Relaxed structures: SrGa2Se2Te2

In SrGa2Se2Te2, one Se atom in 8 was replaced by Cl, Sb or I. All runs used one cell of 28 atoms, in which the atoms and the lattice relaxed.

Cl substituting for Se in SrGa2Se2Te2 (Cccm), 1 in 8, relaxed in r2SCAN:
28
Lattice="6.6199 0.0103 0 -0.0181 -11.2535 0 3.319 5.6319 -11.5039" pbc="T T T"
Te 8.237 -2.817 -9.516
Te 5.002 2.785 -9.486
Sr 3.288 -5.666 -8.633
Sr 6.608 -0.032 -8.533
Te 4.933 -2.846 -7.768
Te 8.287 2.777 -7.727
Se 4.791 -6.626 -5.772
Se 1.781 -4.706 -5.799
Ga 6.677 -2.989 -5.782
Ga 3.219 -2.711 -5.764
Ga 6.52 -8.332 -5.739
Se 8.11 -0.995 -5.732
Se 5.1 0.926 -5.705
Ga 3.376 2.633 -5.722
Te 4.968 -2.855 -3.777
Te 1.614 -8.478 -3.736
Sr 3.289 -5.664 -2.971
Sr 6.607 -0.034 -2.87
Te 4.919 -8.449 -1.988
Te 1.683 -2.847 -2.018
Cl 1.761 -10.366 0
Ga 3.193 -8.597 0
Ga 6.153 -7.116 0
Se 1.895 -6.555 0
Se 4.927 -4.802 0
Ga 0.012 -3.053 0
Ga 3.416 -2.65 0
Se 5.248 -1.022 0

Cl substituting for Se in SrGa2Se2Te2 (Cccm), 1 in 8, relaxed in PBEsol:
28
Lattice="6.5448 0.0084 0 -0.0148 -11.1291 0 3.2798 5.5688 -11.2066" pbc="T T T"
Te 8.144 -2.809 -9.21
Te 4.933 2.733 -9.179
Sr 3.286 -5.6 -8.429
Sr 6.556 -0.03 -8.312
Te 4.877 -2.796 -7.632
Te 8.203 2.757 -7.591
Se 1.776 -4.687 -5.659
Ga 6.456 -8.231 -5.595
Se 4.739 -6.506 -5.633
Ga 6.606 -2.954 -5.638
Ga 3.191 -2.671 -5.611
Se 8.019 -0.937 -5.573
Ga 3.341 2.607 -5.569
Se 5.056 0.882 -5.547
Te 1.598 -8.365 -3.574
Te 4.923 -2.812 -3.615
Sr 3.276 -5.598 -2.895
Sr 6.565 -0.031 -2.777
Te 4.864 -8.378 -1.997
Te 1.653 -2.836 -2.027
Cl 1.669 -10.276 0
Ga 3.143 -8.516 0
Ga 6.087 -7.075 0
Se 1.883 -6.44 0
Se 4.832 -4.79 0
Ga -0.001 -3.042 0
Ga 3.357 -2.613 0
Se 5.186 -0.986 0

Sb substituting for Se in SrGa2Se2Te2 (Cccm), 1 in 8, spin-polarized, relaxed in r2SCAN:
28
Lattice="6.6181 0.0534 0 -0.0925 -11.4171 0 3.3553 5.7352 -11.5105" pbc="T T T"
Te 8.375 -2.635 -9.508
Te 4.964 2.955 -9.519
Sr 6.559 0.053 -8.676
Sr 3.057 -5.711 -8.528
Te 4.951 -2.91 -7.781
Te 8.269 2.858 -7.708
Ga 6.658 -2.992 -5.78
Ga 3.195 -2.741 -5.797
Se 8.075 -0.996 -5.79
Se 5.119 0.988 -5.783
Ga 6.458 -8.423 -5.714
Se 4.72 -6.732 -5.721
Se 1.764 -4.747 -5.727
Ga 3.396 2.69 -5.731
Te 4.914 -2.877 -3.803
Te 1.596 -8.645 -3.729
Sr 6.412 0.024 -2.983
Sr 3.204 -5.682 -2.834
Te 5.019 -8.37 -2.002
Te 1.609 -2.78 -1.992
Sb 1.632 -10.543 0
Ga 3.307 -8.545 0
Ga 0.146 -8.36 0
Se 1.815 -6.561 0
Se 4.784 -4.61 0
Ga 6.503 -2.906 0
Ga 3.347 -2.633 0
Se 5.065 -0.911 0

Sb substituting for Se in SrGa2Se2Te2 (Cccm), 1 in 8, spin-polarized, relaxed in PBEsol:
28
Lattice="6.5503 0.0493 0 -0.0861 -11.2305 0 3.3182 5.6399 -11.2253" pbc="T T T"
Te 8.286 -2.598 -9.218
Te 4.912 2.919 -9.222
Sr 6.491 0.051 -8.461
Sr 3.026 -5.611 -8.331
Te 4.908 -2.872 -7.659
Te 8.182 2.809 -7.571
Ga 3.168 -2.689 -5.663
Se 7.983 -0.937 -5.653
Se 5.075 0.926 -5.65
Ga 6.4 -8.28 -5.562
Se 4.665 -6.577 -5.572
Se 1.757 -4.714 -5.575
Ga 6.591 -2.953 -5.638
Ga 3.358 2.638 -5.587
Te 4.864 -2.831 -3.654
Te 1.59 -8.512 -3.567
Sr 6.344 0.029 -2.894
Sr 3.173 -5.589 -2.764
Te 4.968 -8.238 -2.008
Te 1.594 -2.721 -2.003
Sb 1.633 -10.45 0
Ga 3.265 -8.418 0
Ga 0.157 -8.255 0
Se 1.794 -6.417 0
Se 4.724 -4.574 0
Ga 6.439 -2.859 0
Ga 3.31 -2.575 0
Se 5.02 -0.84 0

I substituting for Se in SrGa2Se2Te2 (Cccm), 1 in 8, relaxed in r2SCAN:
28
Lattice="6.6183 0.0511 0 -0.0892 -11.4024 0 3.3537 5.7268 -11.5866" pbc="T T T"
Te 4.997 2.891 -9.587
Te 8.268 -2.751 -9.51
Sr 3.165 -5.743 -8.56
Sr 6.592 0.054 -8.627
Te 4.934 -2.855 -7.818
Te 8.278 2.864 -7.775
Ga 6.465 -8.392 -5.773
Se 4.722 -6.694 -5.785
Se 1.76 -4.725 -5.798
Ga 6.648 -2.971 -5.812
Ga 3.2 -2.717 -5.814
Se 8.076 -0.967 -5.801
Se 5.114 1.002 -5.789
Ga 3.383 2.705 -5.774
Te 1.58 -8.582 -3.768
Te 4.924 -2.863 -3.811
Sr 3.238 -5.673 -2.96
Sr 6.519 -0.017 -3.026
Te 4.914 -8.478 -2.076
Te 1.643 -2.836 -2
I 1.577 -10.524 0
Ga 3.333 -8.426 0
Ga -0.056 -8.079 0
Se 1.843 -6.526 0
Se 4.812 -4.697 0
Ga 6.533 -2.977 0
Ga 3.381 -2.697 0
Se 5.103 -0.976 0

I substituting for Se in SrGa2Se2Te2 (Cccm), 1 in 8, relaxed in PBEsol:
28
Lattice="6.556 0.0564 0 -0.0988 -11.2216 0 3.3274 5.639 -11.2985" pbc="T T T"
Te 4.964 2.847 -9.288
Te 8.168 -2.721 -9.22
Sr 3.135 -5.65 -8.376
Sr 6.54 0.055 -8.411
Te 4.885 -2.805 -7.689
Te 8.204 2.826 -7.64
Se 1.749 -4.69 -5.659
Ga 6.581 -2.919 -5.669
Ga 3.17 -2.664 -5.672
Se 7.989 -0.898 -5.654
Ga 6.399 -8.247 -5.627
Se 4.662 -6.537 -5.645
Se 5.077 0.949 -5.64
Ga 3.352 2.663 -5.63
Te 4.876 -2.813 -3.658
Te 1.558 -8.444 -3.61
Sr 3.212 -5.584 -2.887
Sr 6.462 -0.011 -2.923
Te 4.84 -8.36 -2.078
Te 1.636 -2.792 -2.01
I 1.529 -10.377 0
Ga 3.276 -8.293 0
Ga 6.471 -7.828 0
Se 1.845 -6.349 0
Se 4.754 -4.688 0
Ga 6.478 -2.956 0
Ga 3.35 -2.654 0
Se 5.069 -0.926 0
